Relaxed structures: amorphous SiO2/HfO2 with an oxide layer of 50% B and 50% Ge

Each slab has the added oxide between SiO2 below and HfO2 above. Learned potentials melted, quenched and relaxed it. DFT then relaxed only its middle, for up to 12 steps.

A slab (B4Ge4Hf24O110Si24), relaxed in r2SCAN:
166
Lattice="10.5 0 0 0 10.5 0 0 0 29" pbc="T T F"
O 8.543 4.627 5.339
O 1.223 1.496 5.37
O 0.797 4.043 5.363
O 10.306 6.548 5.361
O 5.775 4.204 5.6
O 3.434 2.932 5.654
O 0.224 9.252 5.699
Si 10.056 5 5.843
Si 1.808 2.898 5.979
Si 1.114 0.074 6.152
Si 7.151 4.893 6.163
O 6.842 6.506 6.195
O 2.092 7.518 6.191
Si 0.482 7.724 6.243
O 2.669 10.062 6.205
O 4.549 8.046 6.501
Si 4.738 3.371 6.557
Si 3.081 8.616 6.839
Si 5.918 7.465 7.132
O 5.706 2.26 7.328
O 0.391 0.531 7.52
O 10.038 4.964 7.475
O 1.788 3.089 7.617
O 7.397 4.171 7.61
O 6.677 8.809 7.614
O 8.363 1.619 7.705
O 4.088 4.281 7.754
O 0.072 7.45 7.819
Si 7.131 2.637 8.094
Si 9.507 0.617 8.327
O 5.611 6.534 8.425
O 2.691 8.867 8.404
O 8.942 9.605 8.432
Si 2.647 4.184 8.489
O 1.87 5.605 8.479
Si 0.286 5.98 8.499
Si 7.537 9.067 8.96
O 7.817 7.561 9.549
O 9.788 1.336 9.714
O 6.789 2.714 9.668
Si 6.471 6.685 9.847
O 6.738 10.056 9.902
O 10.143 5.959 9.976
Si 2.785 8.943 10.033
O 2.777 3.785 10.06
O 4.11 9.833 10.347
O 6.892 5.241 10.489
O 1.375 9.569 10.607
O 5.724 7.793 10.842
Si 7.124 3.644 10.939
O 3.002 7.579 10.921
Si 5.588 9.472 10.903
Si 9.811 1.978 11.164
O 0.652 2.84 11.272
O 8.554 2.977 11.443
Si 1.923 3.801 11.435
Si 10.37 6.024 11.574
O 1.227 5.193 11.841
Si 1.01 10.317 12.011
O 10.098 0.652 12.097
O 2.279 0.809 12.143
O 6.077 3.485 12.182
O 5.951 10.3 12.22
O 8.995 5.546 12.332
O 4.412 5.81 12.308
O 0.141 7.454 12.252
Si 3.62 7.233 12.413
O 2.876 3.36 12.694
Ge 5.561 4.836 13.152
B 8.191 6.204 13.224
O 4.417 8.421 13.15
O 2.393 7.029 13.448
O 1.062 9.439 13.393
Ge 2.457 1.866 13.491
O 6.964 5.75 13.621
Si 1.009 7.82 13.581
O 8.562 7.39 13.803
Hf 5.432 9.888 14.042
O 3.775 1.017 14.362
O 1.06 2.055 14.508
O 6.513 1.067 14.649
O 4.934 4.374 14.715
B 7.896 7.951 14.846
O 6.848 8.745 14.792
O 0.548 7.507 15.097
O 9.208 10.005 15.717
O 8.984 5.237 15.753
Hf 0.112 0.905 15.903
Ge 3.483 0.779 16.141
Ge 7.158 1.673 16.058
O 8.802 2.302 16.058
O 4.654 9.867 16.108
O 3.478 2.808 16.248
Si 4.811 3.847 16.214
O 1.755 5.69 16.151
B 1.033 6.864 16.211
O 8.28 7.537 16.182
O 1.895 0.162 16.289
B 8.351 6.176 16.466
O 6.194 3.079 16.681
Hf 1.961 4.025 17.183
O 0.496 2.553 17.324
Hf 9.192 3.923 17.317
O 4.238 4.982 17.271
O 0.728 7.394 17.441
O 7.157 0.578 17.543
Hf 8.685 9.392 17.523
O 7.819 5.708 17.668
O 10.261 0.123 17.879
O 4.041 0.898 17.861
O 0.244 4.864 18.134
Hf 5.157 9.585 18.089
O 6.845 8.533 18.303
O 4.066 8.01 18.468
O 8.727 2.826 18.933
O 2.7 3.583 18.957
Hf 3.914 6.167 18.986
O 9.202 8.034 19.006
Hf 0.217 6.611 19.217
Hf 0.062 1.46 19.281
Hf 7.111 1.698 19.444
Hf 7.476 6.873 19.381
Hf 3.752 2.023 19.486
O 5.562 2.873 19.522
O 5.538 0.227 19.814
O 1.933 0.867 19.819
O 5.671 5.89 19.805
O 2.085 6.034 19.799
O 8.889 0.459 19.916
O 9.014 5.677 19.938
O 0.257 1.672 21.503
O 3.763 1.668 21.497
O 7.268 1.669 21.498
O 0.267 6.924 21.511
O 3.773 6.923 21.503
O 7.267 6.921 21.506
O 0.264 4.398 21.701
O 3.767 4.395 21.688
O 7.266 4.394 21.697
O 0.262 9.643 21.703
O 3.763 9.643 21.697
O 7.267 9.64 21.699
Hf 2.013 0.26 21.986
Hf 5.515 0.257 21.98
Hf 9.013 0.261 21.987
Hf 2.018 5.514 21.987
Hf 5.517 5.512 21.985
Hf 9.014 5.513 21.993
Hf 0.263 2.925 23.087
Hf 3.765 2.925 23.079
Hf 7.264 2.921 23.084
Hf 0.264 8.176 23.097
Hf 3.766 8.174 23.09
Hf 7.265 8.173 23.093
O 5.516 1.629 23.449
O 2.013 1.633 23.454
O 9.011 1.63 23.46
O 2.018 4.074 23.509
O 5.512 4.071 23.51
O 9.012 4.072 23.517
O 2.023 6.882 23.462
O 5.516 6.879 23.463
O 9.014 6.881 23.469
O 2.014 9.325 23.517
O 5.514 9.323 23.513
O 9.012 9.324 23.521

A slab (B4Ge4Hf24O110Si24), relaxed in r2SCAN:
166
Lattice="10.5 0 0 0 10.5 0 0 0 29" pbc="T T F"
O 4.267 8.167 5.207
O 4.216 2.88 5.335
O 5.078 5.465 5.261
O 3.462 0.288 5.45
O 9.48 2.924 5.647
O 1.594 2.156 5.729
O 6.843 3.628 5.7
O 1.657 8.867 5.846
Si 5.203 6.975 5.886
Si 3.172 1.799 6.006
Si 5.261 3.991 5.961
O 6.788 7.422 5.989
Si 3.259 9.254 5.957
O 10.28 0.239 6.082
O 8.656 5.58 6.17
O 9.494 8.159 6.218
Si 0.085 1.847 6.279
Si 8.335 3.964 6.274
Si 0.212 9.227 6.57
Si 8.275 7.118 6.65
O 4.516 6.729 7.326
O 3.715 9.208 7.528
O 3.427 1.845 7.617
O 4.916 3.97 7.573
O 0.013 2.103 7.88
O 8.313 3.641 7.855
O 0.502 9.185 8.188
O 8.092 7.309 8.271
Si 3.869 7.798 8.326
Si 4.4 2.756 8.546
Si 9.313 2.744 8.748
O 2.362 7.375 8.754
O 5.733 1.923 8.941
O 10.392 6.741 9.229
Si 0.92 7.974 9.199
O 8.335 1.587 9.447
O 4.868 7.987 9.599
Si 8.771 6.812 9.692
O 3.618 3.303 9.834
O 10.135 3.598 9.836
Si 6.844 1.702 10.086
O 8.187 5.59 10.433
O 8.817 8.194 10.688
O 0.918 8.644 10.71
O 6.193 0.47 10.974
O 6.997 2.857 11.235
Si 4.585 8.186 11.158
Si 0.131 3.654 11.338
Si 3.164 3.066 11.354
O 3.948 9.666 11.397
O 1.57 2.898 11.486
O 3.542 7.013 11.557
Si 10.057 8.619 11.604
Si 4.842 0.426 11.894
O 3.962 1.774 11.941
O 0.242 5.133 11.973
O 3.567 4.389 12.198
O 5.89 8.097 12.186
O 9.58 2.857 12.259
O 9.775 10.074 12.313
Si 7.997 2.804 12.494
Si 3.344 5.889 12.679
O 10.287 7.588 12.877
O 7.884 1.345 13.228
Si 0.39 6.142 13.199
O 5.302 0.027 13.442
Si 8.89 0.124 13.533
O 7.589 4.038 13.47
O 1.978 6.163 13.496
Ge 6.279 9.084 13.57
O 4.437 6.2 13.843
O 7.918 9.386 14.039
B 6.581 4.256 14.314
O 5.5 3.411 14.454
O 10.294 5.636 14.65
O 9.896 0.609 14.741
O 2.761 8.47 14.944
Ge 4.103 7.386 15.03
O 5.777 8.155 15.081
O 6.66 5.331 15.172
B 5.367 2.764 15.628
B 2.625 9.424 15.949
O 6.466 1.991 16.039
Si 9.696 5.196 16.041
O 9.101 3.686 16.073
Ge 10.454 0.253 16.315
O 1.34 9.736 16.313
O 4.332 2.942 16.485
O 4.344 6.557 16.54
Hf 6.565 6.643 16.501
O 8.637 6.355 16.617
O 3.714 9.89 16.589
O 9.07 10.055 17.151
B 6.593 1.541 17.287
O 0.282 1.557 17.471
O 0.082 5.077 17.486
Hf 9.439 3.046 17.896
O 5.558 1.015 18.057
O 7.74 1.749 18.057
O 5.996 5.47 18.06
O 5.344 8.208 18.284
Hf 3.944 2.858 18.386
O 2.878 1.176 18.496
O 3.038 4.679 18.468
O 2.806 8.126 18.462
O 7.947 8.074 18.462
O 10.436 8.111 18.507
Hf 4.119 6.493 18.627
Hf 4.02 9.848 18.558
O 8.35 4.562 18.716
Hf 9.274 6.395 18.69
Ge 9.239 9.454 18.774
O 0.307 3.053 19.541
O 5.483 3.045 19.656
Hf 1.383 1.264 19.83
O 0.149 10.158 19.751
Hf 6.703 1.27 19.91
Hf 1.553 4.665 19.904
Hf 6.747 4.713 19.895
Hf 1.43 8.152 19.891
Hf 6.528 8.189 19.933
O 0.284 6.222 20.036
O 5.481 10.018 20.111
O 8.06 10.013 20.122
O 5.415 6.455 20.236
O 2.665 9.905 20.316
O 2.726 2.923 20.376
O 2.752 6.453 20.351
O 7.996 6.463 20.381
O 7.887 2.848 20.467
O 1.577 1.19 22.009
O 6.827 1.187 22.01
O 1.577 4.688 22.011
O 6.824 4.689 22.011
O 1.576 8.189 22.009
O 6.827 8.185 22.009
O 4.104 1.189 22.21
O 9.357 1.186 22.209
O 4.104 4.692 22.209
O 9.354 4.683 22.21
O 4.105 8.189 22.208
O 9.355 8.186 22.207
Hf 2.994 2.94 22.494
Hf 8.243 2.934 22.495
Hf 2.993 6.441 22.494
Hf 8.244 6.435 22.494
Hf 2.994 9.938 22.494
Hf 8.245 9.937 22.494
Hf 0.333 1.184 23.597
Hf 5.579 1.187 23.597
Hf 0.33 4.684 23.597
Hf 5.579 4.689 23.598
Hf 0.329 8.185 23.596
Hf 5.582 8.187 23.596
O 1.628 2.936 23.967
O 4.434 2.941 24.022
O 6.874 2.937 23.966
O 9.687 2.934 24.022
O 1.628 6.439 23.968
O 4.437 6.441 24.021
O 6.878 6.44 23.969
O 9.687 6.435 24.019
O 1.628 9.937 23.967
O 4.436 9.937 24.021
O 6.877 9.94 23.966
O 9.687 9.935 24.021

A slab (B4Ge4Hf24O110Si24), relaxed in r2SCAN:
166
Lattice="10.5 0 0 0 10.5 0 0 0 29" pbc="T T F"
O 6.141 0.869 5.273
O 4.824 8.987 5.394
O 6.362 3.542 5.5
O 5.346 5.989 5.452
O 8.602 1.873 5.56
O 3.577 0.885 5.894
Si 7.016 2.098 5.9
Si 4.957 0.007 6.001
O 0.947 1.643 6.034
O 10.083 3.88 6.023
O 1.465 5.712 6.128
O 9.335 6.486 6.084
Si 5.143 7.518 6.061
Si 9.977 2.309 6.369
Si 5.979 4.816 6.43
O 6.708 7.78 6.542
Si 10.425 5.354 6.58
Si 2.174 0.802 6.714
O 1.809 9.721 6.686
O 3.753 7.246 6.925
Si 7.979 6.825 6.96
O 7.331 5.355 7.149
Si 2.366 6.455 7.278
O 6.782 2.084 7.513
O 5.356 10.391 7.599
O 5.014 4.557 7.71
O 1.222 7.476 7.824
O 9.706 1.882 7.916
Si 1.21 9.049 8.034
O 10.347 5.186 8.195
O 2.41 1.189 8.31
O 8.545 7.534 8.279
O 10.334 9.829 8.309
Si 6.513 0.741 8.37
O 2.702 5.34 8.405
O 7.905 10.429 8.389
Si 9.359 0.531 8.75
Si 4.13 4.897 9.027
O 2.19 9.367 9.313
Si 0.002 5.482 9.748
Si 2.409 0.409 9.773
O 4.275 6.335 9.84
Si 8.193 7.131 9.813
O 6.124 1.079 9.9
O 4.846 3.864 10.085
O 8.985 5.788 10.24
O 6.685 6.785 10.185
O 0.776 6.858 10.221
O 9.196 0.915 10.3
O 0.689 4.241 10.542
O 3.707 0.719 10.646
O 8.658 8.427 10.655
O 1.186 0.796 10.788
Si 5.307 6.654 11.031
Si 5.18 1.05 11.224
Si 10.238 0.738 11.484
Si 5.718 3.931 11.546
O 5.083 7.999 11.85
O 7.332 4.026 11.928
Ge 1.008 7.193 11.911
O 5.276 2.456 12.048
O 5.241 5.397 12.073
Si 0.686 4.346 12.179
Si 8.846 8.616 12.236
O 5.634 10.459 12.312
O 1.83 8.593 12.409
O 9.888 9.888 12.366
O 9.621 4.372 12.539
O 1.502 5.684 12.601
O 9.98 1.786 12.651
B 8.291 4.594 12.772
O 9.904 7.505 12.812
Si 5.801 8.974 12.937
O 1.515 3.194 12.957
O 7.436 8.695 12.978
Si 0.567 2.165 13.784
O 7.983 5.388 13.861
O 1.401 0.752 14.087
Hf 0.811 9.106 14.113
O 5.149 8.751 14.373
B 8.794 6.016 14.804
O 10.152 5.653 14.943
O 1.327 7.405 14.91
O 10.436 2.754 15.08
O 9.668 9.334 15.227
B 2.11 0.484 15.324
O 2.478 9.66 15.302
B 0.833 6.266 15.39
O 8.271 7.009 15.582
Hf 4.219 8.566 16.144
O 2.116 1.344 16.294
O 1.486 5.564 16.35
Ge 8.91 8.427 16.502
Hf 0.062 3.938 16.66
O 8.715 4.568 16.891
O 5.318 7.058 16.893
O 4.77 10.181 16.96
O 7.564 8.749 17.588
O 9.962 7.632 17.72
O 3.029 7.862 17.825
O 0.122 10.176 17.831
O 1.903 3.65 17.933
O 10.253 2.451 18.014
O 6.542 1.762 18.106
Hf 1.37 1.169 18.178
Ge 5.104 0.835 18.285
Hf 8.587 5.926 18.354
Ge 5.247 6.252 18.422
O 3.52 1.557 18.485
O 0.022 5.302 18.46
Hf 1.945 5.941 18.456
O 6.6 5.179 18.609
O 3.879 5.185 18.654
Hf 10.46 8.967 19.381
Hf 7.092 3.171 19.55
O 5.219 10.015 19.527
Hf 3.242 3.354 19.567
Hf 3.356 8.813 19.599
Hf 7.215 9.011 19.6
O 1.849 10.046 19.57
Hf 10.484 3.626 19.714
O 8.646 4.605 19.826
O 5.174 7.396 19.81
O 8.475 7.393 19.936
O 1.661 7.455 19.936
O 8.81 9.972 19.875
O 1.54 2.14 20.068
O 8.674 2.175 20.134
O 5.16 2.659 20.103
O 1.769 4.766 20.151
O 3.398 3.326 21.696
O 6.906 3.323 21.695
O 10.405 3.324 21.698
O 3.398 8.575 21.693
O 6.906 8.573 21.691
O 10.403 8.573 21.693
O 3.406 0.8 21.887
O 6.907 0.798 21.889
O 10.408 0.797 21.888
O 3.406 6.049 21.888
O 6.908 6.047 21.883
O 10.409 6.045 21.889
Hf 1.656 1.917 22.181
Hf 5.158 1.915 22.179
Hf 8.658 1.915 22.18
Hf 1.656 7.166 22.179
Hf 5.158 7.165 22.174
Hf 8.659 7.164 22.176
Hf 3.406 4.583 23.279
Hf 6.909 4.581 23.276
Hf 10.408 4.58 23.282
Hf 3.406 9.832 23.277
Hf 6.907 9.828 23.276
Hf 10.407 9.828 23.278
O 5.156 3.291 23.647
O 1.654 8.54 23.649
O 5.157 8.539 23.642
O 8.656 8.536 23.645
O 1.658 0.481 23.707
O 5.157 0.479 23.706
O 8.658 0.478 23.707
O 1.656 3.29 23.652
O 8.657 3.288 23.651
O 1.659 5.732 23.709
O 5.16 5.731 23.703
O 8.656 5.73 23.705

A slab (B4Ge4Hf24O110Si24), relaxed in r2SCAN:
166
Lattice="10.5 0 0 0 10.5 0 0 0 29" pbc="T T F"
O 1.266 4.502 5.294
O 0.423 7.21 5.402
O 9.204 5.132 5.471
O 2.024 1.841 5.619
O 6.231 4.824 5.658
O 7.524 7.031 5.727
O 1.295 9.807 5.687
O 9.134 9.117 5.842
O 6.347 9.361 5.808
Si 0.225 5.643 5.858
O 3.734 3.728 6.003
Si 2.143 3.384 6.123
Si 7.704 5.474 6.065
Si 0.193 8.676 6.127
O 3.873 10.435 6.211
Si 7.675 8.526 6.289
Si 2.305 0.413 6.353
Si 4.957 4.532 6.687
Si 5.14 9.681 6.884
O 4.251 5.845 7.325
O 0.579 5.734 7.452
O 7.866 5.01 7.614
O 4.654 8.32 7.623
O 1.551 3.405 7.664
O 0.396 8.59 7.719
O 2.048 0.667 7.936
O 5.615 3.677 7.904
O 7.579 8.41 7.914
O 5.914 10.472 8.085
O 7.849 2.363 8.353
Si 7.139 3.821 8.433
Si 4.088 7.032 8.413
Si 1.022 4.642 8.576
O 2.556 7.418 8.763
Si 7.001 9.549 8.909
O 10.355 1.37 9.11
Si 1.189 8.236 9.067
O 8.176 0.045 9.35
Si 1.313 0.693 9.345
Si 8.777 1.516 9.456
O 10.134 4.699 9.513
O 2.188 5.03 9.611
O 4.915 6.659 9.717
O 0.194 7.312 9.926
O 1.35 9.649 9.87
O 6.894 3.994 10.039
O 2.195 1.648 10.28
O 6.804 8.684 10.283
Si 9.978 6.006 10.543
O 4.679 2.402 10.808
O 8.448 6.47 10.907
O 8.74 2.006 11.032
Si 5.834 3.512 11.167
Si 2.107 5.243 11.24
Si 4.727 6.319 11.29
Si 3.148 2.333 11.368
Si 7.35 7.64 11.421
O 4.995 4.79 11.597
O 3.135 6.449 11.647
O 0.567 5.545 11.714
O 2.567 3.799 11.77
O 5.932 7.087 12.026
O 9.604 10.38 12.295
Si 9.411 1.474 12.424
O 6.564 3.043 12.513
O 0.391 2.081 12.649
O 8.018 8.284 12.725
O 2.985 1.489 12.759
Ge 9.454 9.01 13.368
O 0.352 8.031 13.452
Si 1.651 1.836 13.644
O 8.573 1.823 13.815
O 1.968 3.278 14.332
Hf 6.84 2.989 14.403
O 9.839 4.339 14.411
O 1.674 6.303 14.461
Ge 1.008 4.721 14.578
O 1.345 0.594 14.65
B 0.801 7.518 14.746
O 9.058 9.599 14.984
O 6.556 1.018 15.142
O 4.909 5.516 15.1
O 4.906 3.115 15.184
O 7.463 4.776 15.25
O 10.135 6.99 15.54
O 1.557 8.535 15.496
B 4.338 4.344 15.573
Hf 8.636 0.835 15.719
Si 1.887 10.059 15.82
O 7.23 7.433 16.032
O 3.456 10.45 15.991
Ge 6.346 5.921 16.058
O 10.195 2.097 16.154
Hf 4.955 1.16 16.317
Hf 9.302 4.11 16.315
O 3.28 4.333 16.417
O 7.784 2.704 16.464
O 0.949 4.542 16.462
Ge 8.905 7.388 16.672
B 2.191 5.034 16.878
O 1.269 10.492 17.322
O 8.845 5.754 17.518
O 5.799 5.492 17.634
O 5.917 0.092 17.731
O 5.332 2.514 17.724
O 2.24 6.088 17.688
O 8.789 0.679 17.845
O 9.229 8.536 17.892
Hf 0.27 1.787 18.066
Hf 7.115 2.046 18.373
O 9.652 3.415 18.442
O 2.179 2.101 18.671
O 3.647 8.911 19.209
Hf 2.072 10.137 19.334
B 3.352 2.276 19.393
Hf 1.994 6.854 19.442
O 0.976 8.555 19.45
Hf 8.812 9.737 19.406
O 7.19 3.641 19.477
Hf 5.391 4.856 19.46
Hf 8.853 5.045 19.505
Hf 5.514 9.735 19.496
O 7.131 8.717 19.588
O 3.956 3.416 19.674
O 0.132 0.647 19.807
O 3.797 0.991 19.905
O 0.201 5.986 19.928
O 7.23 0.742 19.955
O 7.21 6.038 20.001
O 3.86 6.184 19.99
O 2.004 4.826 21.596
O 5.507 4.818 21.6
O 9.004 4.821 21.597
O 1.999 10.072 21.596
O 5.505 10.069 21.602
O 8.995 10.072 21.6
O 2.004 2.096 21.798
O 5.504 2.093 21.805
O 9.002 2.097 21.8
O 2.002 7.349 21.782
O 5.501 7.343 21.79
O 8.999 7.346 21.786
Hf 0.251 0.982 22.086
Hf 3.752 0.982 22.092
Hf 7.253 0.979 22.093
Hf 0.25 6.231 22.075
Hf 3.75 6.229 22.08
Hf 7.251 6.227 22.08
Hf 2.004 3.568 23.182
Hf 5.506 3.564 23.187
Hf 9.006 3.567 23.184
Hf 2 8.813 23.176
Hf 5.502 8.81 23.18
Hf 9 8.811 23.179
O 0.253 4.857 23.548
O 0.255 2.416 23.613
O 3.753 2.416 23.619
O 7.255 2.414 23.621
O 3.751 4.856 23.552
O 7.256 4.855 23.555
O 0.252 7.661 23.602
O 3.748 7.661 23.606
O 7.251 7.659 23.607
O 0.247 10.102 23.551
O 3.747 10.1 23.554
O 7.249 10.099 23.56

A slab (B4Ge4Hf24O110Si24), relaxed in r2SCAN:
166
Lattice="10.5 0 0 0 10.5 0 0 0 29" pbc="T T F"
O 4.432 2.27 5.168
O 1.666 3.479 5.284
O 6.175 0.134 5.453
O 9.395 3.806 5.512
O 7.003 2.709 5.585
O 8.606 9.774 5.836
Si 5.783 1.675 5.895
Si 3.135 2.977 5.901
O 7.207 5.324 6.128
O 6.801 7.912 6.109
Si 0.353 3.848 6.236
Si 7.929 3.869 6.238
O 0.163 8.031 6.159
Si 7.053 9.508 6.279
O 0.58 0.2 6.393
O 3.737 4.37 6.466
O 2.503 6.864 6.612
Si 10.016 9.482 6.576
O 2.725 1.775 6.906
O 0.433 5.36 6.853
Si 6.63 6.561 7.014
Si 0.928 6.899 7.065
Si 3.577 5.791 7.211
O 5.041 6.431 7.303
Si 1.262 1.297 7.396
O 0.365 2.667 7.383
O 5.627 1.62 7.529
O 8.175 3.65 7.825
O 6.676 9.743 7.852
O 9.646 9.429 8.144
O 7.392 6.573 8.459
Si 6.426 0.661 8.587
O 2.892 5.455 8.643
O 0.65 7.372 8.621
O 1.536 0.612 8.824
O 7.923 1.244 8.85
Si 8.064 2.827 9.184
Si 10.147 8.473 9.337
O 4.009 3.075 9.734
O 6.639 3.299 9.802
Si 3.367 4.561 9.911
O 5.574 0.911 9.972
Si 7.694 6.823 10.011
O 8.885 7.884 10.129
O 9.238 3.124 10.268
Si 1.545 10.466 10.341
Si 5.376 2.493 10.409
O 0.293 9.455 10.432
O 4.527 5.437 10.585
O 8.229 5.443 10.565
O 2.029 4.372 10.777
O 2.76 9.43 10.79
O 6.414 7.241 10.9
O 1.675 6.957 11.217
Si 8.987 4.307 11.37
O 1.405 1.133 11.472
Si 5.238 6.405 11.647
Si 1.364 5.458 11.765
Si 2.671 8.127 11.801
O 5.463 2.817 12.003
O 10.337 4.962 11.966
O 4.146 7.511 12.109
O 7.971 3.782 12.508
O 5.836 5.381 12.779
Si 6.391 3.833 12.906
Si 1.317 1.345 13.083
O 2.133 5.384 13.182
O 2.001 8.481 13.228
O 10.292 1.04 13.616
O 1.801 2.805 13.566
O 2.255 0.255 13.831
B 1.828 9.465 14.13
Si 1.986 4.244 14.303
O 6.377 3.225 14.402
Ge 9.69 1.302 15.236
O 3.303 4.229 15.225
O 0.686 4.612 15.187
O 1.186 9.217 15.313
O 5.505 0.242 15.41
O 9.451 3.019 15.361
O 8.292 0.371 15.567
B 6.413 3.659 15.693
B 10.413 3.803 15.966
O 5.893 4.903 15.981
B 4.367 0.624 16.092
O 3.426 10.155 16.278
Ge 6.866 10.236 16.342
Ge 4.224 5.16 16.378
O 0.459 1.054 16.499
O 3.852 6.834 16.601
O 7.194 8.556 16.552
O 4.215 1.854 16.651
O 6.953 2.915 16.704
Ge 1.718 10.257 16.665
O 0.121 3.747 17.301
O 6.422 0.43 18.008
O 3.931 4.44 17.992
O 1.593 9.109 18.023
O 2.11 1.008 18.276
O 9.178 9.068 18.339
O 9.065 6.522 18.415
Hf 7.347 7.817 18.374
Hf 7.266 2.256 18.513
Hf 3.795 2.397 18.497
O 5.828 6.289 18.455
Hf 3.967 7.287 18.537
O 5.413 8.7 18.452
O 9.117 1.438 18.587
O 1.927 6.54 18.569
Hf 0.467 2.329 18.657
Hf 0.222 7.758 18.773
O 5.482 2.938 19.422
O 2.263 3.211 19.45
O 7.643 4.023 19.373
O 0.04 3.914 19.905
Hf 5.757 4.935 19.88
Hf 1.895 5.092 19.939
Hf 5.59 10.064 19.897
Hf 2.091 10.162 19.925
Hf 9.059 10.31 19.924
Hf 9.049 5.24 19.968
O 3.579 8.848 20.009
O 7.352 9.008 20.066
O 3.904 0.951 20.203
O 3.865 5.958 20.304
O 0.342 9.036 20.286
O 7.267 1.028 20.396
O 0.384 1.058 20.388
O 0.286 6.397 20.445
O 7.291 6.254 20.5
O 2.068 5.099 22.059
O 5.567 5.102 22.058
O 9.077 5.101 22.059
O 2.07 10.35 22.058
O 9.077 10.349 22.059
O 5.571 10.354 22.058
O 2.069 2.378 22.255
O 5.566 2.381 22.252
O 9.067 2.378 22.256
O 2.066 7.628 22.258
O 5.565 7.629 22.255
O 9.063 7.627 22.257
Hf 0.318 1.265 22.542
Hf 3.817 1.266 22.542
Hf 7.316 1.268 22.543
Hf 0.315 6.515 22.545
Hf 3.815 6.517 22.544
Hf 7.314 6.516 22.545
Hf 2.069 3.851 23.644
Hf 5.566 3.852 23.642
Hf 9.07 3.852 23.643
Hf 2.067 9.102 23.644
Hf 5.566 9.103 23.643
Hf 9.067 9.101 23.644
O 0.319 5.146 24.019
O 3.816 5.147 24.017
O 7.318 5.146 24.014
O 0.318 10.395 24.017
O 3.816 10.397 24.015
O 7.318 10.396 24.013
O 0.318 2.705 24.066
O 3.819 2.706 24.068
O 7.315 2.707 24.068
O 0.314 7.955 24.069
O 3.817 7.957 24.069
O 7.312 7.955 24.071
